Relaxed structures: I41/amd Sn(100) on I-42d ZnSnAs2(110)

8 cells of Sn(100) on 3 of ZnSnAs2(110), with [010] along [001]; the film is strained by +0.3% and −2.6% in the plane and +0.9% along its normal. The learned potential PET-MAD placed the film on the substrate, for up to three pairs of terminations. DFT then relaxed up to 6 Å on each side of the interface, with the rest of the substrate held and the rest of the film rigid, and the same atoms of each slab alone.

The interface (As66Sn97Zn33), relaxed in r2SCAN+rVV10:
196
Lattice="-9.5624 6.7572 0 -2.3812 -13.5144 0 0 0 46.08" pbc="T T F"
As -9.34 -5.969 6.819
As -2.171 -5.969 6.819
As -4.565 0.788 6.819
As -4.693 -9.439 6.874
As -7.087 -2.682 6.874
As -9.48 4.075 6.874
Sn -11.569 -6.929 7.503
Sn -4.4 -6.929 7.503
Zn -9.27 -3.667 7.538
Zn -2.102 -3.667 7.538
Sn -6.794 -0.172 7.503
Zn -4.495 3.09 7.538
Zn -8.438 -6.714 9.001
Zn -1.269 -6.714 9.001
Zn -3.663 0.043 9.001
Sn -3.565 -10.164 9.127
As -8.305 -9.19 9.054
Sn -5.959 -3.407 9.127
As -10.698 -2.432 9.054
As -3.53 -2.432 9.054
Sn -8.353 3.351 9.127
As -6.072 -6.02 9.26
As -8.466 0.737 9.26
As -1.298 0.737 9.26
As -9.599 -5.995 11.089
As -2.431 -5.995 11.089
As -4.824 0.762 11.089
Sn -7.156 -10.129 11.21
Zn -4.766 -6.769 11.229
Sn -9.549 -3.372 11.21
Sn -2.381 -3.372 11.21
Zn -7.16 -0.012 11.229
Zn -9.554 6.745 11.229
As -4.7 -9.221 11.316
As -7.094 -2.464 11.316
As -9.488 4.293 11.316
As -3.52 -12.59 13.177
As -5.914 -5.833 13.177
As -8.308 0.924 13.177
Zn -3.578 -10.136 13.274
Sn -8.359 -6.757 13.274
Sn -1.191 -6.757 13.274
Zn -5.972 -3.379 13.274
Sn -3.584 0 13.274
Zn -8.366 3.379 13.274
As -10.808 -2.613 13.371
As -3.639 -2.613 13.371
As -6.033 4.144 13.371
As -4.83 -9.371 15.245
As -7.223 -2.613 15.245
As -9.617 4.144 15.245
Sn -4.775 -6.757 15.342
Zn -9.556 -3.379 15.342
Zn -2.388 -3.379 15.342
Sn -7.169 0 15.342
Sn 0 0 15.342
Zn -4.781 3.379 15.342
As -9.498 -5.833 15.44
As -2.33 -5.833 15.44
As -4.723 0.924 15.44
As -8.302 -9.212 17.314
As -10.695 -2.455 17.314
As -3.527 -2.455 17.314
Sn -3.578 -10.136 17.411
Zn -8.359 -6.757 17.411
Zn -1.191 -6.757 17.411
Sn -5.972 -3.379 17.411
Zn -3.584 0 17.411
Sn -8.366 3.379 17.411
As -6.026 -5.992 17.508
As -8.42 0.765 17.508
As -1.251 0.765 17.508
As -9.611 -5.992 19.382
As -2.442 -5.992 19.382
As -4.836 0.765 19.382
Zn -4.775 -6.757 19.48
Sn -9.556 -3.379 19.48
Sn -2.388 -3.379 19.48
Zn -7.169 0 19.48
Zn 0 0 19.48
Sn -4.781 3.379 19.48
As -4.717 -9.212 19.577
As -7.111 -2.454 19.577
As -9.505 4.303 19.577
As -3.52 -12.59 21.451
Zn -3.578 -10.136 21.548
Sn -8.359 -6.757 21.548
Sn -1.191 -6.757 21.548
As -5.914 -5.833 21.451
Zn -5.972 -3.379 21.548
Sn -3.584 0 21.548
As -8.308 0.924 21.451
Zn -8.366 3.379 21.548
As -10.808 -2.613 21.645
As -3.639 -2.613 21.645
As -6.033 4.144 21.645
As -4.847 -9.363 23.487
Zn -9.501 -3.391 23.549
As -7.198 -2.591 23.513
As -9.619 4.123 23.531
Sn -4.749 -6.756 23.598
Zn -2.395 -3.354 23.627
Sn -7.166 0.023 23.639
Sn -0.016 -0.02 23.617
Zn -4.778 3.347 23.591
As -9.522 -5.821 23.687
As -2.311 -5.812 23.718
As -4.708 0.907 23.742
As -8.339 -9.185 25.494
As -10.674 -2.459 25.463
Sn -3.536 -10.134 25.604
Zn -8.366 -6.765 25.606
As -3.5 -2.442 25.631
Zn -10.706 -0.038 25.641
As -6.056 -5.988 25.724
Sn -5.939 -3.385 25.666
Sn -8.374 3.385 25.724
Zn -3.638 0.018 25.785
As -1.299 0.787 25.767
As -8.39 0.753 25.858
Zn -11.768 -6.661 27.542
Zn -4.618 -6.743 27.495
As -9.453 -5.984 27.644
Sn -9.606 -3.377 27.64
Sn -7.253 -9.953 27.73
As -4.712 -9.185 27.717
As -2.292 -6.11 27.67
Sn -2.481 -3.498 27.823
Zn -7.04 -0.062 27.764
As -4.779 0.919 27.781
As -9.586 4.403 27.847
As -7.097 -2.554 27.856
Sn -2.421 -12.064 30.247
Sn -2.546 -7.138 30.218
Sn -5.341 -6.021 30.171
Sn -9.232 -6.484 30.317
Sn -8.385 -0.091 30.29
Sn -3.823 1.075 30.313
Sn -4.419 -9.882 30.388
Sn -7.151 -8.577 30.361
Sn -7.355 -3.862 30.446
Sn -10.152 -2.626 30.381
Sn -8.584 4.442 30.425
Sn -3.61 -3.451 30.485
Sn -1.742 -1.005 30.772
Sn -6.501 2.356 30.817
Sn -5.645 -1.305 30.949
Sn -0.862 -4.739 31.006
Sn -5.765 -6.602 33.104
Sn -2.814 -12.526 33.191
Sn -7.615 -9.184 33.314
Sn -8.543 -5.516 33.348
Sn -10.566 -3.242 33.325
Sn -8.737 -0.694 33.253
Sn -3.789 -8.878 33.358
Sn -1.977 -6.397 33.433
Sn -6.752 -2.98 33.427
Sn -3.981 -4.137 33.48
Sn -3.163 2.142 33.502
Sn -7.966 5.539 33.489
Sn -2.239 -1.591 33.578
Sn -4.902 -0.322 33.61
Sn -7.025 1.778 33.592
Sn -9.695 3.066 33.633
Sn -2.311 -11.877 36.396
Sn -4.294 -9.604 36.39
Sn -7.093 -8.498 36.396
Sn -2.503 -7.07 36.39
Sn -9.075 -6.225 36.39
Sn -5.302 -5.964 36.396
Sn -7.284 -3.691 36.39
Sn -3.511 -3.43 36.396
Sn -10.083 -2.586 36.396
Sn -5.494 -1.157 36.39
Sn -1.721 -0.896 36.396
Sn -8.293 -0.052 36.396
Sn -3.703 1.377 36.39
Sn -10.275 2.222 36.39
Sn -6.502 2.482 36.396
Sn -8.484 4.755 36.39
Sn -2.792 -12.533 39.29
Sn -7.573 -9.154 39.29
Sn -3.84 -8.944 39.285
Sn -5.782 -6.62 39.29
Sn -2.05 -6.41 39.285
Sn -8.621 -5.565 39.285
Sn -3.992 -4.086 39.29
Sn -10.564 -3.242 39.29
Sn -6.831 -3.031 39.285
Sn -2.201 -1.552 39.29
Sn -8.773 -0.708 39.29
Sn -5.04 -0.497 39.285
Sn -6.982 1.826 39.29
Sn -3.25 2.037 39.285
Sn -9.821 2.881 39.285
Sn -8.031 5.415 39.285

The strained slab of I41/amd Sn(100) alone (Sn64), relaxed in r2SCAN+rVV10:
64
Lattice="-9.5624 6.7572 0 -2.3812 -13.5144 0 0 0 22.4" pbc="T T F"
Sn -4.468 -9.858 6.931
Sn -6.8 -8.093 6.935
Sn -2.676 -7.325 6.932
Sn -9.249 -6.48 6.931
Sn -5.009 -5.561 6.935
Sn -0.886 -4.79 6.928
Sn -11.582 -4.716 6.936
Sn -7.458 -3.946 6.931
Sn -3.218 -3.026 6.937
Sn -9.79 -2.182 6.936
Sn -5.668 -1.412 6.929
Sn -1.429 -0.492 6.936
Sn -7.999 0.353 6.94
Sn -3.878 1.122 6.931
Sn -6.209 2.887 6.935
Sn -8.659 4.501 6.931
Sn -5.476 -11.299 9.65
Sn -3.685 -8.765 9.65
Sn -10.258 -7.92 9.65
Sn -1.895 -6.231 9.65
Sn -8.466 -5.387 9.65
Sn -6.676 -2.852 9.649
Sn -4.886 -0.319 9.649
Sn -9.667 3.059 9.648
Sn -2.808 -12.576 9.652
Sn -7.589 -9.197 9.652
Sn -5.798 -6.663 9.652
Sn -4.008 -4.13 9.653
Sn -10.579 -3.285 9.652
Sn -2.217 -1.595 9.653
Sn -8.789 -0.752 9.655
Sn -6.998 1.783 9.653
Sn -2.249 -11.808 12.646
Sn -4.231 -9.535 12.64
Sn -7.03 -8.43 12.646
Sn -2.441 -7.001 12.64
Sn -9.012 -6.156 12.64
Sn -5.24 -5.896 12.646
Sn -7.222 -3.622 12.64
Sn -3.449 -3.362 12.646
Sn -10.021 -2.517 12.646
Sn -5.431 -1.088 12.64
Sn -1.658 -0.828 12.646
Sn -8.23 0.017 12.646
Sn -3.641 1.446 12.64
Sn -10.212 2.29 12.64
Sn -6.44 2.551 12.646
Sn -8.422 4.824 12.64
Sn -2.729 -12.464 15.54
Sn -7.511 -9.085 15.54
Sn -3.778 -8.875 15.536
Sn -5.72 -6.552 15.54
Sn -1.987 -6.341 15.536
Sn -8.559 -5.496 15.536
Sn -3.929 -4.018 15.54
Sn -10.501 -3.173 15.54
Sn -6.768 -2.962 15.536
Sn -2.139 -1.484 15.54
Sn -8.71 -0.639 15.54
Sn -4.978 -0.428 15.536
Sn -6.92 1.895 15.54
Sn -3.187 2.106 15.536
Sn -9.759 2.95 15.536
Sn -7.968 5.484 15.536
